Relaxed structures: R-3m Sb2Te3(0001) on Fd-3m Si(110)

5 cells of Sb2Te3(0001) on 4 of Si(110), with [10-10] along [1-10]; the film is strained by +3.6% and +1.5% in the plane and −3.2% along its normal. The learned potential PET-MAD placed the film on the substrate, for up to three pairs of terminations. DFT then relaxed up to 6 Å on each side of the interface, with the rest of the substrate held and the rest of the film rigid, and the same atoms of each slab alone.

The interface (8 H, 30 Sb, 96 Si and 45 Te atoms), relaxed in r2SCAN+rVV10:
179
Lattice="-7.6806 0 0 -3.8403 -10.862 0 0 0 67.2" pbc="T T F"
H -7.673 -8.639 7.645
H -3.832 -8.639 7.645
H -9.589 -6.282 7.645
H -5.749 -6.282 7.645
H -7.673 -3.208 7.645
H -3.832 -3.208 7.645
H -5.749 -0.851 7.645
H -1.909 -0.851 7.645
Si -9.593 -10.842 8.86
Si -5.753 -10.842 8.86
Si -7.672 -9.507 8.861
Si -3.832 -9.507 8.861
Si -5.753 -5.411 8.86
Si -1.913 -5.411 8.86
Si -7.672 -4.076 8.861
Si -3.832 -4.076 8.861
Si -7.675 -8.139 10.761
Si -3.834 -8.139 10.761
Si -9.594 -6.785 10.759
Si -5.754 -6.785 10.759
Si -7.675 -2.708 10.761
Si -3.835 -2.708 10.761
Si -5.754 -1.354 10.759
Si -1.913 -1.354 10.759
Si -9.598 -10.858 12.675
Si -5.758 -10.858 12.675
Si -7.677 -9.503 12.673
Si -3.836 -9.503 12.673
Si -9.598 -5.427 12.675
Si -5.758 -5.427 12.675
Si -7.677 -4.072 12.673
Si -3.836 -4.072 12.673
Si -7.681 -8.146 14.588
Si -3.84 -8.146 14.588
Si -9.601 -6.789 14.588
Si -5.76 -6.789 14.588
Si -7.681 -2.716 14.588
Si -3.84 -2.716 14.588
Si -5.76 -1.358 14.588
Si -1.92 -1.358 14.588
Si -7.681 -9.504 16.508
Si -3.84 -9.504 16.508
Si -5.76 -5.431 16.508
Si -1.92 -5.431 16.508
Si -7.681 -4.073 16.508
Si -3.84 -4.073 16.508
Si -5.76 0 16.508
Si -1.92 0 16.508
Si -7.681 -8.146 18.428
Si -3.84 -8.146 18.428
Si -9.601 -6.789 18.428
Si -5.76 -6.789 18.428
Si -7.681 -2.716 18.428
Si -3.84 -2.716 18.428
Si -5.76 -1.358 18.428
Si -1.92 -1.358 18.428
Si -7.681 -9.504 20.348
Si -3.84 -9.504 20.348
Si -5.76 -5.431 20.348
Si -1.92 -5.431 20.348
Si -7.681 -4.073 20.348
Si -3.84 -4.073 20.348
Si -5.76 0 20.348
Si -1.92 0 20.348
Si -7.681 -8.146 22.268
Si -3.84 -8.146 22.268
Si -9.601 -6.789 22.268
Si -5.76 -6.789 22.268
Si -7.681 -2.716 22.268
Si -3.84 -2.716 22.268
Si -5.76 -1.358 22.268
Si -1.92 -1.358 22.268
Si -7.681 -9.504 24.189
Si -3.84 -9.504 24.189
Si -5.76 -5.431 24.189
Si -1.92 -5.431 24.189
Si -7.681 -4.073 24.189
Si -3.84 -4.073 24.189
Si -5.76 0 24.189
Si -1.92 0 24.189
Si -9.621 -6.85 26.025
Si -7.651 -2.665 26.049
Si -7.697 -8.182 26.12
Si -3.86 -8.175 26.135
Si -3.844 -2.707 26.132
Si -1.912 -1.338 26.126
Si -5.776 -6.802 26.157
Si -5.746 -1.321 26.155
Si -9.577 -5.407 27.82
Si -7.671 -4.102 27.861
Si -5.764 -10.786 28.022
Si -3.832 -4.111 28.031
Si -7.72 -9.492 28.077
Si -3.803 -9.464 28.127
Si -5.753 -5.469 28.134
Si -5.786 -0.029 28.158
Si -9.32 -6.707 29.69
Si -7.929 -2.791 29.747
Si -2.054 -1.298 29.893
Si -3.642 -7.941 29.959
Si -5.776 -6.947 30.033
Si -3.865 -2.767 29.959
Si -5.9 -1.618 29.998
Si -7.662 -8.335 30.11
Te -8.751 -4.741 31.375
Te -6.36 -10.552 31.996
Te -10.174 -8.644 32.249
Sb -3.572 -3.665 32.401
Te -5.862 -6.155 32.495
Te -6.202 -1.791 32.569
Sb -1.567 -1.873 33.721
Sb -4.834 -8.447 33.899
Sb -8.806 -10.609 34.198
Sb -8.677 -6.303 34.409
Te -3.564 -6.261 35.833
Te -7.473 -4.114 35.861
Te -3.637 -1.889 35.885
Te -11.268 -10.619 35.957
Te -7.457 -8.391 35.997
Sb -6.147 -10.593 37.849
Sb -9.988 -8.421 37.849
Sb -6.147 -6.248 37.849
Sb -2.307 -4.076 37.849
Sb -6.147 -1.903 37.849
Te -8.7 -10.596 39.503
Te -4.86 -8.424 39.503
Te -8.7 -6.251 39.503
Te -4.86 -4.079 39.503
Te -1.02 -1.907 39.503
Te -11.297 -10.595 42.402
Te -7.457 -8.423 42.402
Te -3.616 -6.25 42.402
Te -7.457 -4.078 42.402
Te -3.616 -1.906 42.402
Sb -6.171 -10.593 44.054
Sb -10.012 -8.421 44.054
Sb -6.171 -6.249 44.054
Sb -2.331 -4.076 44.054
Sb -6.171 -1.904 44.054
Te -8.718 -10.596 45.975
Te -4.878 -8.424 45.975
Te -8.718 -6.251 45.975
Te -4.878 -4.079 45.975
Te -1.038 -1.906 45.975
Sb -11.268 -10.593 47.897
Sb -7.427 -8.421 47.897
Sb -3.587 -6.248 47.897
Sb -7.427 -4.076 47.897
Sb -3.587 -1.903 47.897
Te -6.14 -10.596 49.55
Te -9.98 -8.424 49.55
Te -6.14 -6.251 49.55
Te -2.3 -4.079 49.55
Te -6.14 -1.907 49.55
Te -8.737 -10.595 52.45
Te -4.896 -8.423 52.45
Te -8.737 -6.25 52.45
Te -4.896 -4.078 52.45
Te -1.056 -1.906 52.45
Sb -11.292 -10.593 54.102
Sb -7.451 -8.421 54.102
Sb -3.611 -6.249 54.102
Sb -7.451 -4.076 54.102
Sb -3.611 -1.904 54.102
Te -6.14 -10.594 56.024
Te -9.98 -8.422 56.024
Te -6.14 -6.249 56.024
Te -2.3 -4.077 56.024
Te -6.14 -1.905 56.024
Sb -8.68 -10.59 57.958
Sb -4.839 -8.418 57.958
Sb -8.68 -6.245 57.958
Sb -4.839 -4.073 57.958
Sb -0.999 -1.901 57.958
Te -11.226 -10.597 59.603
Te -7.386 -8.425 59.603
Te -3.545 -6.252 59.603
Te -7.386 -4.08 59.603
Te -3.545 -1.907 59.603

The strained slab of R-3m Sb2Te3(0001) alone (30 Sb and 45 Te atoms), relaxed in r2SCAN+rVV10:
75
Lattice="-7.6806 0 0 -3.8403 -10.862 0 0 0 40.32" pbc="T T F"
Te -6.21 -10.623 6.532
Te -10.05 -8.448 6.535
Te -6.209 -6.277 6.536
Te -2.37 -4.103 6.534
Te -6.208 -1.932 6.533
Sb -8.754 -10.618 8.178
Sb -4.915 -8.448 8.178
Sb -8.753 -6.273 8.178
Sb -4.915 -4.102 8.178
Sb -1.07 -1.929 8.178
Te -11.292 -10.62 10.113
Te -7.454 -8.445 10.115
Te -3.613 -6.277 10.113
Te -7.453 -4.101 10.114
Te -3.613 -1.93 10.113
Sb -6.143 -10.618 12.034
Sb -9.983 -8.445 12.034
Sb -6.143 -6.273 12.034
Sb -2.302 -4.101 12.034
Sb -6.143 -1.928 12.034
Te -8.696 -10.621 13.688
Te -4.855 -8.448 13.688
Te -8.696 -6.276 13.688
Te -4.855 -4.103 13.688
Te -1.015 -1.931 13.688
Te -11.292 -10.62 16.587
Te -7.452 -8.447 16.587
Te -3.611 -6.275 16.587
Te -7.452 -4.103 16.587
Te -3.612 -1.93 16.587
Sb -6.167 -10.618 18.24
Sb -10.007 -8.446 18.24
Sb -6.167 -6.273 18.24
Sb -2.326 -4.101 18.24
Sb -6.167 -1.928 18.24
Te -8.714 -10.62 20.161
Te -4.873 -8.448 20.161
Te -8.714 -6.276 20.161
Te -4.873 -4.103 20.161
Te -1.033 -1.931 20.161
Sb -11.263 -10.618 22.082
Sb -7.423 -8.445 22.082
Sb -3.582 -6.273 22.082
Sb -7.423 -4.101 22.082
Sb -3.582 -1.928 22.082
Te -6.136 -10.621 23.736
Te -9.976 -8.448 23.736
Te -6.136 -6.276 23.736
Te -2.295 -4.103 23.736
Te -6.136 -1.931 23.736
Te -8.732 -10.62 26.635
Te -4.892 -8.447 26.635
Te -8.732 -6.275 26.635
Te -4.892 -4.103 26.635
Te -1.051 -1.93 26.635
Sb -11.287 -10.618 28.288
Sb -7.447 -8.446 28.288
Sb -3.606 -6.273 28.288
Sb -7.447 -4.101 28.288
Sb -3.606 -1.928 28.288
Te -6.135 -10.619 30.209
Te -9.976 -8.446 30.209
Te -6.135 -6.274 30.209
Te -2.295 -4.101 30.209
Te -6.135 -1.929 30.209
Sb -8.675 -10.615 32.144
Sb -4.835 -8.442 32.144
Sb -8.675 -6.27 32.144
Sb -4.835 -4.098 32.144
Sb -0.994 -1.925 32.144
Te -11.221 -10.622 33.788
Te -7.381 -8.449 33.788
Te -3.541 -6.277 33.788
Te -7.381 -4.104 33.788
Te -3.541 -1.932 33.788
